Relaxed structures: Fdd2 Ba3P4(110) on C2/m Ga2O3(100)

1 cell of Ba3P4(110) on 4 of Ga2O3(100), with [001] along [010]; the film is strained by −1.1% and −1.7% in the plane and +0.9% along its normal. The learned potential PET-MAD placed the film on the substrate, for up to three pairs of terminations. DFT then relaxed up to 6 Å on each side of the interface, with the rest of the substrate held and the rest of the film rigid, and the same atoms of each slab alone.

The strained slab of Fdd2 Ba3P4(110) alone (24 Ba and 32 P atoms), relaxed in r2SCAN+rVV10:
56
Lattice="6.0793 0 0 0 11.6139 0 0 0 35.84" pbc="T T F"
P 4.351 1.252 6.617
Ba 4.273 4.219 7.296
Ba 5.65 10.155 7.273
P 4.039 7.364 8.201
P 5.725 1.547 8.282
P 2.776 9.19 8.271
Ba 2.633 0.849 9.171
Ba 1.083 6.898 9.464
P 2.656 4.242 9.97
P 4.106 5.938 10.008
P 5.626 0.233 10.187
Ba 5.696 3.279 11.12
Ba 4.186 9.042 11.189
P 4.221 0.532 11.931
P 1.219 8.214 12.357
Ba 1.159 11.405 12.994
Ba 2.697 5.471 13.11
P 1.065 2.841 14.146
P 5.792 4.599 14.119
P 2.586 8.582 14.072
Ba 4.142 2.098 15.011
Ba 5.656 7.9 15.011
P 1.068 1.349 15.882
P 5.79 11.209 15.898
P 2.587 7.225 15.956
Ba 2.694 10.332 16.912
Ba 1.16 4.401 17.024
P 1.22 7.589 17.668
P 4.259 3.587 18.157
Ba 4.199 6.778 18.793
Ba 5.736 0.845 18.909
P 5.626 3.956 19.871
P 4.104 9.828 19.945
P 2.752 11.586 19.918
Ba 2.616 3.273 20.81
Ba 1.102 9.086 20.811
P 2.751 6.583 21.697
P 4.108 8.336 21.681
P 5.627 2.599 21.755
Ba 5.733 5.705 22.711
Ba 4.2 11.389 22.824
P 4.26 2.962 23.467
P 1.219 10.574 23.956
Ba 1.147 2.122 24.6
Ba 2.693 7.863 24.696
P 2.615 10.935 25.659
P 1.074 5.22 25.795
P 5.715 6.926 25.841
Ba 4.133 4.266 26.324
Ba 5.691 10.308 26.687
P 5.823 1.977 27.532
P 2.706 9.546 27.526
P 1.029 3.778 27.607
Ba 2.637 1.009 28.519
Ba 1.21 6.9 28.52
P 1.399 9.895 29.234
